Relaxed structures from a DFT study of S at the Σ3 (111)[1-10] symmetric tilt grain boundary in bcc Mo

They can include metastable forms and reference structures, such as a clean host or a free molecule. Learned potentials proposed many of the starting structures, and made any amorphous part.

A periodic cell (120 Mo and 1 S atoms), relaxed in r2SCAN with the first 20 atoms held:
121
Lattice="8.9117 0 0 4.4559 7.7178 0 0 0 27.8113" pbc="T T T"
Mo 3.343 1.931 0.007
Mo 7.799 1.931 0.007
Mo 5.571 5.79 0.007
Mo 10.027 5.79 0.007
Mo 1.059 0.777 1.217
Mo 5.514 0.777 1.217
Mo 3.287 4.636 1.217
Mo 7.742 4.636 1.217
Mo 5.517 3.34 1.918
Mo 9.973 3.34 1.918
Mo 7.745 7.199 1.918
Mo 12.201 7.199 1.918
Mo 5.622 3.091 25.906
Mo 10.078 3.091 25.906
Mo 7.85 6.95 25.906
Mo 12.306 6.95 25.906
Mo 1.17 0.511 26.603
Mo 5.626 0.511 26.603
Mo 3.398 4.37 26.603
Mo 7.854 4.37 26.603
Mo 3.288 2.058 2.844
Mo 7.742 2.058 2.843
Mo 5.515 5.916 2.843
Mo 9.971 5.917 2.844
Mo 1.065 0.761 3.772
Mo 5.52 0.76 3.776
Mo 3.292 4.618 3.776
Mo 7.748 4.619 3.775
Mo 5.519 3.335 4.655
Mo 9.975 3.336 4.654
Mo 7.748 7.194 4.655
Mo 12.202 7.194 4.654
Mo 3.294 2.043 5.556
Mo 7.747 2.044 5.554
Mo 5.521 5.9 5.554
Mo 9.976 5.901 5.552
Mo 1.066 0.752 6.465
Mo 5.523 0.752 6.472
Mo 3.295 4.612 6.472
Mo 7.751 4.611 6.473
Mo 5.523 3.322 7.379
Mo 9.979 3.33 7.371
Mo 7.758 7.175 7.37
Mo 12.202 7.176 7.369
Mo 3.302 2.035 8.282
Mo 7.752 2.035 8.282
Mo 5.527 5.886 8.282
Mo 9.982 5.891 8.293
Mo 1.076 0.744 9.118
Mo 5.528 0.734 9.197
Mo 3.295 4.599 9.197
Mo 7.756 4.597 9.195
Mo 5.528 3.3 10.079
Mo 9.986 3.311 10.069
Mo 7.763 7.162 10.068
Mo 12.215 7.164 10.065
Mo 3.324 2.028 10.995
Mo 7.735 2.026 10.993
Mo 5.527 5.845 10.986
Mo 9.98 5.869 11.028
Mo 1.108 0.75 11.752
Mo 5.53 0.72 11.955
Mo 3.308 4.569 11.95
Mo 7.755 4.572 11.95
Mo 12.157 7.1 12.639
Mo 5.529 3.284 12.682
Mo 10.002 3.321 12.682
Mo 7.798 7.13 12.664
S 0.692 0.419 13.912
Mo 3.298 1.904 13.917
Mo 7.759 1.982 13.902
Mo 5.597 5.747 13.918
Mo 10.007 5.778 13.912
Mo 5.587 3.14 15.14
Mo 7.865 6.991 15.142
Mo 10.059 3.176 15.16
Mo 12.218 6.974 15.181
Mo 5.598 0.572 15.873
Mo 3.372 4.423 15.867
Mo 7.821 4.419 15.873
Mo 1.193 0.57 16.073
Mo 3.4 1.855 16.832
Mo 7.807 1.856 16.836
Mo 5.604 5.677 16.828
Mo 10.057 5.7 16.794
Mo 5.603 3.127 17.743
Mo 10.066 3.131 17.754
Mo 7.845 6.982 17.755
Mo 12.294 6.987 17.758
Mo 5.611 0.542 18.627
Mo 3.38 4.41 18.626
Mo 7.839 4.408 18.627
Mo 1.161 0.548 18.707
Mo 3.39 1.834 19.542
Mo 7.839 1.835 19.541
Mo 5.615 5.686 19.54
Mo 10.071 5.69 19.53
Mo 5.614 3.111 20.443
Mo 10.07 3.12 20.452
Mo 7.85 6.965 20.452
Mo 12.292 6.967 20.454
Mo 7.846 4.393 21.35
Mo 1.161 0.532 21.357
Mo 5.618 0.533 21.35
Mo 3.39 4.393 21.35
Mo 3.393 1.812 22.267
Mo 7.846 1.813 22.268
Mo 5.62 5.669 22.267
Mo 10.075 5.671 22.269
Mo 5.621 3.094 23.167
Mo 10.078 3.096 23.168
Mo 7.85 6.954 23.169
Mo 12.304 6.953 23.169
Mo 5.62 0.526 24.047
Mo 3.392 4.385 24.047
Mo 7.849 4.385 24.047
Mo 1.165 0.526 24.05
Mo 3.398 1.799 24.979
Mo 7.852 1.799 24.979
Mo 5.625 5.657 24.98
Mo 10.081 5.657 24.978

A periodic cell (120 Mo and 1 S atoms), relaxed in r2SCAN with the first 20 atoms held:
121
Lattice="8.9117 0 0 4.4559 7.7178 0 0 0 27.8113" pbc="T T T"
Mo 3.343 1.931 0.007
Mo 7.799 1.931 0.007
Mo 5.571 5.79 0.007
Mo 10.027 5.79 0.007
Mo 1.059 0.777 1.217
Mo 5.514 0.777 1.217
Mo 3.287 4.636 1.217
Mo 7.742 4.636 1.217
Mo 5.517 3.34 1.918
Mo 9.973 3.34 1.918
Mo 7.745 7.199 1.918
Mo 12.201 7.199 1.918
Mo 5.622 3.091 25.906
Mo 10.078 3.091 25.906
Mo 7.85 6.95 25.906
Mo 12.306 6.95 25.906
Mo 1.17 0.511 26.603
Mo 5.626 0.511 26.603
Mo 3.398 4.37 26.603
Mo 7.854 4.37 26.603
Mo 3.29 2.058 2.844
Mo 7.743 2.057 2.843
Mo 5.517 5.915 2.843
Mo 9.972 5.916 2.845
Mo 1.067 0.759 3.772
Mo 5.523 0.759 3.776
Mo 3.295 4.618 3.776
Mo 7.751 4.617 3.776
Mo 5.522 3.333 4.656
Mo 9.977 3.334 4.654
Mo 7.751 7.192 4.654
Mo 12.205 7.193 4.654
Mo 3.297 2.042 5.555
Mo 7.75 2.041 5.556
Mo 5.524 5.898 5.554
Mo 9.98 5.899 5.552
Mo 5.526 0.749 6.472
Mo 1.072 0.75 6.465
Mo 3.298 4.609 6.472
Mo 7.755 4.61 6.472
Mo 5.531 3.319 7.379
Mo 9.987 3.328 7.372
Mo 7.764 7.174 7.368
Mo 12.207 7.173 7.371
Mo 3.306 2.032 8.282
Mo 7.756 2.031 8.282
Mo 5.53 5.883 8.282
Mo 9.988 5.888 8.292
Mo 1.072 0.741 9.118
Mo 5.535 0.731 9.197
Mo 3.306 4.594 9.195
Mo 7.767 4.596 9.197
Mo 5.542 3.298 10.079
Mo 9.992 3.306 10.07
Mo 7.763 7.161 10.061
Mo 12.217 7.159 10.07
Mo 3.337 2.023 10.992
Mo 7.747 2.025 10.999
Mo 5.543 5.843 10.987
Mo 10.005 5.864 11.026
Mo 1.052 0.742 11.755
Mo 3.324 4.568 11.95
Mo 5.552 0.721 11.954
Mo 7.772 4.563 11.953
Mo 7.85 7.094 12.623
Mo 5.55 3.286 12.681
Mo 9.995 3.317 12.683
Mo 12.195 7.127 12.672
S 1.534 0.425 13.904
Mo 7.841 1.903 13.925
Mo 3.38 1.982 13.912
Mo 5.543 5.754 13.915
Mo 10.043 5.778 13.911
Mo 5.611 3.141 15.139
Mo 12.242 6.994 15.149
Mo 10.048 3.181 15.161
Mo 7.878 6.982 15.166
Mo 5.6 0.573 15.874
Mo 3.379 4.425 15.875
Mo 7.828 4.429 15.868
Mo 1.102 0.578 16.077
Mo 3.402 1.861 16.836
Mo 7.809 1.859 16.835
Mo 5.604 5.68 16.828
Mo 10.061 5.705 16.792
Mo 5.608 3.131 17.742
Mo 10.058 3.137 17.755
Mo 7.83 6.991 17.755
Mo 12.279 6.987 17.757
Mo 5.606 0.546 18.628
Mo 3.379 4.412 18.628
Mo 7.838 4.415 18.626
Mo 1.147 0.551 18.708
Mo 3.383 1.838 19.541
Mo 7.832 1.838 19.542
Mo 5.608 5.689 19.54
Mo 10.063 5.694 19.53
Mo 5.612 3.114 20.443
Mo 10.069 3.123 20.452
Mo 7.846 6.97 20.453
Mo 12.289 6.968 20.453
Mo 3.385 4.396 21.349
Mo 1.159 0.536 21.357
Mo 5.612 0.535 21.35
Mo 7.841 4.396 21.35
Mo 3.39 1.815 22.268
Mo 7.843 1.815 22.267
Mo 5.616 5.671 22.268
Mo 10.073 5.673 22.269
Mo 5.619 3.096 23.167
Mo 10.074 3.097 23.169
Mo 7.848 6.955 23.17
Mo 12.302 6.955 23.169
Mo 5.619 0.527 24.047
Mo 3.391 4.387 24.047
Mo 7.847 4.386 24.047
Mo 1.162 0.527 24.051
Mo 3.397 1.8 24.98
Mo 7.851 1.8 24.979
Mo 5.624 5.657 24.979
Mo 10.08 5.658 24.978

A periodic cell (119 Mo and 1 S atoms), relaxed in r2SCAN with the first 20 atoms held:
120
Lattice="8.9117 0 0 4.4559 7.7178 0 0 0 27.8113" pbc="T T T"
Mo 3.343 1.931 0.007
Mo 7.799 1.931 0.007
Mo 5.571 5.79 0.007
Mo 10.027 5.79 0.007
Mo 1.059 0.777 1.217
Mo 5.514 0.777 1.217
Mo 3.287 4.636 1.217
Mo 7.742 4.636 1.217
Mo 5.517 3.34 1.918
Mo 9.973 3.34 1.918
Mo 7.745 7.199 1.918
Mo 12.201 7.199 1.918
Mo 5.622 3.091 25.906
Mo 10.078 3.091 25.906
Mo 7.85 6.95 25.906
Mo 12.306 6.95 25.906
Mo 1.17 0.511 26.603
Mo 5.626 0.511 26.603
Mo 3.398 4.37 26.603
Mo 7.854 4.37 26.603
Mo 3.288 2.07 2.866
Mo 7.743 2.07 2.866
Mo 5.516 5.93 2.865
Mo 9.972 5.929 2.866
Mo 1.065 0.781 3.8
Mo 5.521 0.78 3.799
Mo 3.293 4.64 3.797
Mo 7.75 4.641 3.797
Mo 5.519 3.365 4.694
Mo 9.975 3.366 4.695
Mo 7.747 7.222 4.694
Mo 12.204 7.222 4.694
Mo 3.294 2.08 5.6
Mo 7.748 2.08 5.599
Mo 5.52 5.936 5.601
Mo 9.977 5.938 5.602
Mo 1.067 0.798 6.523
Mo 5.524 0.799 6.521
Mo 3.295 4.653 6.525
Mo 7.75 4.653 6.525
Mo 5.525 3.371 7.442
Mo 9.98 3.372 7.433
Mo 7.751 7.236 7.435
Mo 12.21 7.236 7.436
Mo 3.303 2.095 8.362
Mo 7.749 2.095 8.364
Mo 5.526 5.948 8.356
Mo 9.982 5.951 8.354
Mo 1.071 0.814 9.267
Mo 5.526 0.816 9.266
Mo 3.303 4.667 9.262
Mo 7.75 4.668 9.26
Mo 7.755 7.227 10.14
Mo 12.215 7.225 10.144
Mo 5.529 3.396 10.193
Mo 9.987 3.381 10.152
Mo 3.335 2.134 11.107
Mo 7.723 2.132 11.101
Mo 5.529 5.937 11.091
Mo 9.987 5.955 11.084
Mo 1.077 0.81 11.998
Mo 5.533 0.819 11.997
Mo 3.314 4.661 12.089
Mo 7.756 4.667 12.074
Mo 9.976 3.357 12.713
Mo 7.766 7.272 12.711
Mo 12.212 7.282 12.714
Mo 5.545 3.424 12.981
Mo 3.357 1.903 13.911
Mo 7.765 1.918 13.916
Mo 10.034 5.774 13.935
Mo 5.57 5.929 13.856
Mo 10.076 3.06 15.122
Mo 7.858 6.859 15.116
Mo 12.278 6.865 15.12
S 5.533 2.731 15.219
Mo 3.489 4.287 15.722
Mo 7.751 4.279 15.717
Mo 5.618 0.439 15.803
Mo 1.158 0.489 15.785
Mo 3.368 1.73 16.736
Mo 7.867 1.745 16.728
Mo 5.622 5.644 16.735
Mo 10.071 5.555 16.765
Mo 5.623 3.04 17.641
Mo 10.075 3.059 17.677
Mo 7.845 6.894 17.674
Mo 12.302 6.893 17.674
Mo 1.164 0.476 18.545
Mo 3.4 4.322 18.549
Mo 5.623 0.454 18.566
Mo 7.843 4.322 18.553
Mo 3.4 1.762 19.463
Mo 7.843 1.762 19.463
Mo 5.622 5.615 19.463
Mo 10.077 5.618 19.466
Mo 5.622 3.048 20.392
Mo 10.079 3.051 20.388
Mo 7.847 6.909 20.388
Mo 12.309 6.907 20.388
Mo 1.167 0.481 21.293
Mo 5.623 0.484 21.3
Mo 3.398 4.34 21.295
Mo 7.849 4.34 21.294
Mo 3.398 1.772 22.218
Mo 7.851 1.772 22.216
Mo 5.624 5.628 22.219
Mo 10.08 5.629 22.218
Mo 5.625 3.063 23.132
Mo 10.081 3.062 23.125
Mo 7.853 6.922 23.124
Mo 12.309 6.922 23.125
Mo 1.167 0.503 24.025
Mo 5.623 0.503 24.025
Mo 3.396 4.362 24.026
Mo 7.85 4.361 24.026
Mo 3.397 1.785 24.957
Mo 7.855 1.785 24.956
Mo 5.627 5.646 24.955
Mo 10.081 5.644 24.955

A periodic cell (119 Mo and 1 S atoms), relaxed in r2SCAN with the first 20 atoms held:
120
Lattice="8.9117 0 0 4.4559 7.7178 0 0 0 27.8113" pbc="T T T"
Mo 3.343 1.931 0.007
Mo 7.799 1.931 0.007
Mo 5.571 5.79 0.007
Mo 10.027 5.79 0.007
Mo 1.059 0.777 1.217
Mo 5.514 0.777 1.217
Mo 3.287 4.636 1.217
Mo 7.742 4.636 1.217
Mo 5.517 3.34 1.918
Mo 9.973 3.34 1.918
Mo 7.745 7.199 1.918
Mo 12.201 7.199 1.918
Mo 5.622 3.091 25.906
Mo 10.078 3.091 25.906
Mo 7.85 6.95 25.906
Mo 12.306 6.95 25.906
Mo 1.17 0.511 26.603
Mo 5.626 0.511 26.603
Mo 3.398 4.37 26.603
Mo 7.854 4.37 26.603
Mo 3.279 2.064 2.865
Mo 7.737 2.063 2.865
Mo 5.508 5.926 2.867
Mo 9.964 5.924 2.867
Mo 1.053 0.771 3.797
Mo 5.508 0.772 3.796
Mo 3.281 4.631 3.797
Mo 7.736 4.631 3.797
Mo 5.503 3.351 4.687
Mo 9.958 3.351 4.695
Mo 7.73 7.211 4.696
Mo 12.187 7.211 4.696
Mo 3.272 2.064 5.602
Mo 7.725 2.065 5.601
Mo 5.499 5.92 5.602
Mo 9.955 5.922 5.602
Mo 1.041 0.778 6.528
Mo 5.496 0.78 6.526
Mo 3.27 4.634 6.52
Mo 7.722 4.635 6.522
Mo 9.947 3.349 7.433
Mo 5.493 3.35 7.429
Mo 7.722 7.209 7.432
Mo 12.178 7.211 7.432
Mo 3.267 2.072 8.359
Mo 7.715 2.07 8.357
Mo 5.489 5.919 8.353
Mo 9.945 5.924 8.352
Mo 1.035 0.779 9.274
Mo 5.487 0.786 9.27
Mo 3.252 4.641 9.259
Mo 7.711 4.635 9.269
Mo 9.939 3.35 10.147
Mo 7.73 7.202 10.141
Mo 12.161 7.206 10.143
Mo 5.487 3.341 10.172
Mo 3.245 2.044 11.1
Mo 7.734 2.036 11.091
Mo 9.918 5.946 11.055
Mo 5.481 5.964 11.078
Mo 1.039 0.754 12.023
Mo 3.254 4.618 12.031
Mo 5.493 0.87 12.101
Mo 7.658 4.581 12.073
S 5.395 3.69 12.571
Mo 9.928 3.361 12.695
Mo 7.737 7.182 12.694
Mo 12.127 7.191 12.701
Mo 3.3 1.899 13.932
Mo 5.551 5.806 13.935
Mo 10.014 5.78 13.887
Mo 7.9 1.849 13.962
Mo 5.663 3.073 14.807
Mo 10.125 3.072 15.112
Mo 7.846 6.942 15.112
Mo 12.357 6.924 15.116
Mo 5.647 0.521 15.73
Mo 1.191 0.516 15.846
Mo 3.428 4.361 15.808
Mo 7.864 4.363 15.76
Mo 3.466 1.807 16.722
Mo 7.845 1.807 16.728
Mo 5.653 5.602 16.726
Mo 10.101 5.655 16.741
Mo 5.652 3.067 17.631
Mo 10.092 3.088 17.685
Mo 7.876 6.939 17.674
Mo 12.319 6.947 17.681
Mo 1.192 0.504 18.558
Mo 5.646 0.507 18.565
Mo 3.421 4.36 18.561
Mo 7.87 4.36 18.563
Mo 3.418 1.796 19.461
Mo 7.867 1.795 19.465
Mo 5.641 5.647 19.462
Mo 10.098 5.652 19.47
Mo 5.639 3.081 20.379
Mo 10.097 3.077 20.39
Mo 7.865 6.938 20.39
Mo 12.327 6.937 20.39
Mo 1.183 0.505 21.301
Mo 5.636 0.507 21.297
Mo 3.411 4.363 21.301
Mo 7.863 4.364 21.299
Mo 3.41 1.791 22.223
Mo 7.861 1.791 22.222
Mo 5.636 5.647 22.223
Mo 10.092 5.648 22.221
Mo 5.634 3.078 23.131
Mo 10.089 3.078 23.13
Mo 7.863 6.937 23.128
Mo 12.317 6.938 23.129
Mo 1.174 0.514 24.023
Mo 5.63 0.513 24.027
Mo 3.401 4.374 24.025
Mo 7.858 4.373 24.026
Mo 3.402 1.791 24.958
Mo 7.858 1.791 24.959
Mo 5.63 5.652 24.956
Mo 10.086 5.65 24.957

A periodic cell (120 Mo and 1 S atoms), relaxed in r2SCAN with the first 20 atoms held:
121
Lattice="8.9117 0 0 4.4559 7.7178 0 0 0 27.8113" pbc="T T T"
Mo 3.343 1.931 0.007
Mo 7.799 1.931 0.007
Mo 5.571 5.79 0.007
Mo 10.027 5.79 0.007
Mo 1.059 0.777 1.217
Mo 5.514 0.777 1.217
Mo 3.287 4.636 1.217
Mo 7.742 4.636 1.217
Mo 5.517 3.34 1.918
Mo 9.973 3.34 1.918
Mo 7.745 7.199 1.918
Mo 12.201 7.199 1.918
Mo 5.622 3.091 25.906
Mo 10.078 3.091 25.906
Mo 7.85 6.95 25.906
Mo 12.306 6.95 25.906
Mo 1.17 0.511 26.603
Mo 5.626 0.511 26.603
Mo 3.398 4.37 26.603
Mo 7.854 4.37 26.603
Mo 3.287 2.062 2.844
Mo 7.741 2.062 2.844
Mo 5.514 5.92 2.844
Mo 9.97 5.92 2.843
Mo 1.063 0.767 3.773
Mo 5.519 0.767 3.776
Mo 3.291 4.625 3.777
Mo 7.747 4.625 3.776
Mo 5.516 3.343 4.655
Mo 9.973 3.344 4.652
Mo 7.745 7.203 4.652
Mo 12.2 7.202 4.653
Mo 3.289 2.053 5.556
Mo 7.744 2.053 5.555
Mo 5.517 5.911 5.555
Mo 9.973 5.911 5.555
Mo 1.062 0.766 6.468
Mo 5.519 0.764 6.47
Mo 3.291 4.624 6.47
Mo 7.747 4.624 6.47
Mo 5.519 3.338 7.374
Mo 9.975 3.341 7.372
Mo 7.752 7.194 7.371
Mo 12.199 7.194 7.371
Mo 3.293 2.051 8.281
Mo 7.746 2.051 8.283
Mo 5.52 5.907 8.281
Mo 9.977 5.908 8.284
Mo 1.065 0.759 9.16
Mo 5.521 0.757 9.19
Mo 3.288 4.622 9.194
Mo 7.752 4.621 9.193
Mo 5.523 3.328 10.07
Mo 9.98 3.33 10.075
Mo 7.756 7.183 10.071
Mo 12.203 7.182 10.074
Mo 3.3 2.047 10.986
Mo 7.742 2.049 10.993
Mo 5.523 5.897 10.986
Mo 9.978 5.902 11.017
Mo 1.065 0.749 11.804
Mo 5.526 0.734 11.921
Mo 3.286 4.616 11.927
Mo 7.763 4.615 11.928
Mo 5.523 3.324 12.657
Mo 9.979 3.317 12.684
Mo 7.763 7.182 12.678
Mo 12.203 7.188 12.687
Mo 3.384 2.006 13.789
Mo 7.734 1.999 13.816
Mo 5.55 5.765 13.797
Mo 10.012 5.824 13.937
Mo 1.078 0.745 14.397
Mo 5.601 3.123 15.138
Mo 10.069 3.276 15.165
Mo 7.841 6.971 15.159
Mo 12.259 6.957 15.164
Mo 5.613 0.569 15.828
Mo 7.817 4.404 15.844
Mo 3.416 4.405 15.862
S 1.418 0.266 16.543
Mo 7.91 1.799 16.738
Mo 3.351 1.815 16.77
Mo 5.615 5.634 16.819
Mo 10.073 5.709 16.794
Mo 5.629 3.077 17.72
Mo 10.067 3.16 17.73
Mo 12.262 6.955 17.738
Mo 7.908 6.933 17.768
Mo 5.628 0.545 18.611
Mo 3.4 4.38 18.619
Mo 7.847 4.376 18.618
Mo 1.151 0.542 18.766
Mo 3.412 1.825 19.53
Mo 7.843 1.822 19.524
Mo 5.624 5.642 19.544
Mo 10.086 5.673 19.517
Mo 5.624 3.094 20.437
Mo 10.081 3.108 20.448
Mo 12.3 6.95 20.447
Mo 7.858 6.953 20.449
Mo 5.626 0.522 21.342
Mo 3.397 4.38 21.345
Mo 7.854 4.38 21.344
Mo 1.169 0.523 21.393
Mo 3.4 1.805 22.266
Mo 7.851 1.805 22.263
Mo 5.626 5.66 22.268
Mo 10.081 5.664 22.26
Mo 5.627 3.087 23.161
Mo 10.083 3.093 23.165
Mo 7.858 6.945 23.168
Mo 12.307 6.944 23.166
Mo 5.624 0.521 24.045
Mo 3.396 4.381 24.044
Mo 7.853 4.38 24.044
Mo 1.168 0.521 24.052
Mo 3.399 1.797 24.976
Mo 7.854 1.797 24.976
Mo 5.626 5.654 24.977
Mo 10.083 5.655 24.979

A slab (120 Mo and 1 S atoms), relaxed in r2SCAN with the first 20 atoms held:
121
Lattice="8.9117 0 0 4.4559 7.7178 0 0 0 39.11" pbc="T T F"
Mo 5.629 3.098 18.113
Mo 10.085 3.098 18.113
Mo 7.857 6.957 18.113
Mo 12.313 6.957 18.113
Mo 1.177 0.522 18.783
Mo 5.633 0.522 18.783
Mo 3.405 4.381 18.783
Mo 7.861 4.381 18.783
Mo 3.335 1.945 20.019
Mo 7.791 1.945 20.019
Mo 5.563 5.804 20.019
Mo 10.019 5.804 20.019
Mo 1.04 0.786 21.205
Mo 5.496 0.786 21.205
Mo 3.268 4.644 21.205
Mo 7.724 4.644 21.205
Mo 5.498 3.351 21.928
Mo 9.954 3.351 21.928
Mo 7.726 7.21 21.928
Mo 12.182 7.21 21.928
S 0.419 0.077 5.505
Mo 3.413 1.809 6.5
Mo 7.88 1.834 6.482
Mo 10.047 5.635 6.473
Mo 5.669 5.66 6.483
Mo 5.642 3.094 7.209
Mo 10.112 3.139 7.24
Mo 7.913 6.947 7.237
Mo 12.218 6.893 7.187
Mo 1.208 0.536 7.925
Mo 5.646 0.543 7.964
Mo 3.438 4.374 7.963
Mo 7.849 4.369 7.953
Mo 7.865 1.793 8.946
Mo 5.625 5.673 8.946
Mo 3.412 1.809 8.95
Mo 10.085 5.662 8.953
Mo 10.092 3.088 9.848
Mo 7.86 6.954 9.847
Mo 12.32 6.951 9.844
Mo 5.641 3.094 9.853
Mo 1.179 0.52 10.792
Mo 5.638 0.522 10.788
Mo 3.409 4.382 10.788
Mo 7.861 4.379 10.787
Mo 3.406 1.806 11.692
Mo 7.867 1.806 11.69
Mo 5.636 5.67 11.69
Mo 10.091 5.667 11.689
Mo 5.635 3.09 12.612
Mo 10.091 3.093 12.613
Mo 7.864 6.95 12.614
Mo 12.315 6.948 12.613
Mo 1.179 0.518 13.514
Mo 5.636 0.519 13.513
Mo 3.408 4.376 13.512
Mo 7.862 4.376 13.511
Mo 3.407 1.802 14.421
Mo 7.863 1.802 14.42
Mo 5.635 5.661 14.42
Mo 10.09 5.66 14.423
Mo 5.635 3.09 15.324
Mo 10.091 3.09 15.322
Mo 7.864 6.948 15.322
Mo 12.32 6.949 15.323
Mo 1.177 0.525 16.219
Mo 5.632 0.525 16.22
Mo 3.404 4.383 16.22
Mo 7.859 4.383 16.219
Mo 3.407 1.801 17.155
Mo 7.863 1.802 17.155
Mo 5.635 5.661 17.155
Mo 10.091 5.661 17.153
Mo 3.266 2.073 22.866
Mo 7.722 2.073 22.866
Mo 5.494 5.932 22.866
Mo 9.95 5.932 22.866
Mo 1.042 0.782 23.8
Mo 5.497 0.782 23.8
Mo 3.27 4.641 23.8
Mo 7.725 4.641 23.799
Mo 5.494 3.359 24.684
Mo 9.95 3.359 24.684
Mo 7.722 7.218 24.684
Mo 12.177 7.218 24.684
Mo 3.266 2.071 25.587
Mo 7.722 2.071 25.587
Mo 5.494 5.93 25.587
Mo 9.95 5.93 25.587
Mo 1.039 0.783 26.494
Mo 5.495 0.783 26.494
Mo 3.267 4.642 26.494
Mo 7.723 4.642 26.494
Mo 5.495 3.357 27.411
Mo 9.951 3.357 27.411
Mo 7.723 7.216 27.411
Mo 12.179 7.216 27.411
Mo 3.267 2.071 28.325
Mo 7.723 2.071 28.325
Mo 5.495 5.93 28.325
Mo 9.951 5.93 28.324
Mo 1.039 0.782 29.259
Mo 5.495 0.782 29.259
Mo 3.267 4.641 29.259
Mo 7.723 4.641 29.259
Mo 5.495 3.355 30.152
Mo 9.951 3.355 30.152
Mo 7.723 7.214 30.152
Mo 12.179 7.214 30.152
Mo 3.267 2.066 31.158
Mo 7.723 2.066 31.158
Mo 5.495 5.925 31.158
Mo 9.951 5.925 31.158
Mo 1.039 0.782 31.882
Mo 5.495 0.782 31.882
Mo 3.267 4.641 31.882
Mo 7.723 4.641 31.882
Mo 5.495 3.349 32.606
Mo 9.951 3.349 32.606
Mo 7.723 7.208 32.606
Mo 12.179 7.208 32.606

A slab (119 Mo and 1 S atoms), relaxed in r2SCAN with the first 20 atoms held:
120
Lattice="8.9117 0 0 4.4559 7.7178 0 0 0 39.11" pbc="T T F"
Mo 5.629 3.098 18.113
Mo 10.085 3.098 18.113
Mo 7.857 6.957 18.113
Mo 12.313 6.957 18.113
Mo 1.177 0.522 18.783
Mo 5.633 0.522 18.783
Mo 3.405 4.381 18.783
Mo 7.861 4.381 18.783
Mo 3.335 1.945 20.019
Mo 7.791 1.945 20.019
Mo 5.563 5.804 20.019
Mo 10.019 5.804 20.019
Mo 1.04 0.786 21.205
Mo 5.496 0.786 21.205
Mo 3.268 4.644 21.205
Mo 7.724 4.644 21.205
Mo 5.498 3.351 21.928
Mo 9.954 3.351 21.928
Mo 7.726 7.21 21.928
Mo 12.182 7.21 21.928
Mo 3.409 1.799 6.502
Mo 7.865 1.799 6.502
Mo 5.637 5.658 6.502
Mo 10.093 5.658 6.502
Mo 5.638 3.09 7.222
Mo 10.093 3.09 7.222
Mo 7.865 6.949 7.222
Mo 12.321 6.949 7.222
Mo 1.182 0.516 7.932
Mo 5.638 0.516 7.932
Mo 3.41 4.374 7.932
Mo 7.865 4.374 7.932
Mo 3.41 1.804 8.953
Mo 7.865 1.804 8.953
Mo 5.637 5.662 8.953
Mo 10.093 5.663 8.953
Mo 5.637 3.089 9.841
Mo 10.093 3.089 9.841
Mo 7.865 6.948 9.841
Mo 12.321 6.948 9.841
Mo 1.181 0.518 10.788
Mo 5.637 0.518 10.789
Mo 3.409 4.377 10.788
Mo 7.865 4.377 10.788
Mo 3.409 1.805 11.69
Mo 7.865 1.805 11.69
Mo 5.637 5.665 11.69
Mo 10.093 5.664 11.69
Mo 5.637 3.089 12.614
Mo 10.093 3.089 12.614
Mo 7.865 6.948 12.614
Mo 12.321 6.948 12.614
Mo 1.181 0.516 13.51
Mo 5.637 0.516 13.509
Mo 3.409 4.375 13.509
Mo 7.865 4.375 13.509
Mo 3.409 1.801 14.42
Mo 7.865 1.801 14.42
Mo 5.636 5.66 14.42
Mo 10.092 5.66 14.42
Mo 5.637 3.089 15.319
Mo 10.092 3.089 15.32
Mo 7.865 6.948 15.32
Mo 12.32 6.948 15.32
Mo 1.177 0.524 16.221
Mo 5.633 0.524 16.221
Mo 3.405 4.383 16.221
Mo 7.861 4.383 16.221
Mo 3.408 1.801 17.153
Mo 7.863 1.801 17.153
Mo 5.636 5.66 17.153
Mo 10.091 5.661 17.153
Mo 3.264 2.071 22.863
Mo 7.723 2.071 22.864
Mo 5.494 5.934 22.865
Mo 9.949 5.932 22.867
Mo 1.041 0.781 23.796
Mo 5.497 0.779 23.794
Mo 3.268 4.639 23.794
Mo 7.726 4.639 23.794
Mo 5.493 3.357 24.673
Mo 9.949 3.354 24.685
Mo 7.718 7.218 24.684
Mo 12.18 7.218 24.684
Mo 3.274 2.073 25.584
Mo 7.713 2.073 25.584
Mo 5.494 5.922 25.581
Mo 9.949 5.93 25.584
Mo 1.038 0.779 26.505
Mo 5.494 0.783 26.494
Mo 3.267 4.64 26.497
Mo 7.721 4.64 26.497
Mo 5.494 3.357 27.426
Mo 9.95 3.361 27.397
Mo 7.722 7.21 27.403
Mo 12.178 7.21 27.402
Mo 3.275 2.08 28.328
Mo 7.712 2.08 28.328
Mo 5.494 5.908 28.345
Mo 9.95 5.93 28.334
Mo 1.038 0.8 29.235
Mo 5.494 0.779 29.259
Mo 3.258 4.647 29.263
Mo 7.73 4.647 29.263
Mo 9.95 3.358 30.148
Mo 7.708 7.214 30.15
Mo 12.191 7.214 30.15
Mo 5.494 3.326 30.217
Mo 3.242 2.045 31.064
Mo 7.745 2.045 31.064
Mo 5.494 5.989 31.079
Mo 9.95 5.957 31.092
Mo 5.494 0.727 31.844
Mo 1.038 0.802 31.877
Mo 3.232 4.627 31.876
Mo 7.755 4.627 31.876
Mo 9.95 3.374 32.615
Mo 7.71 7.276 32.609
Mo 12.189 7.276 32.609
S 5.494 4.072 32.667
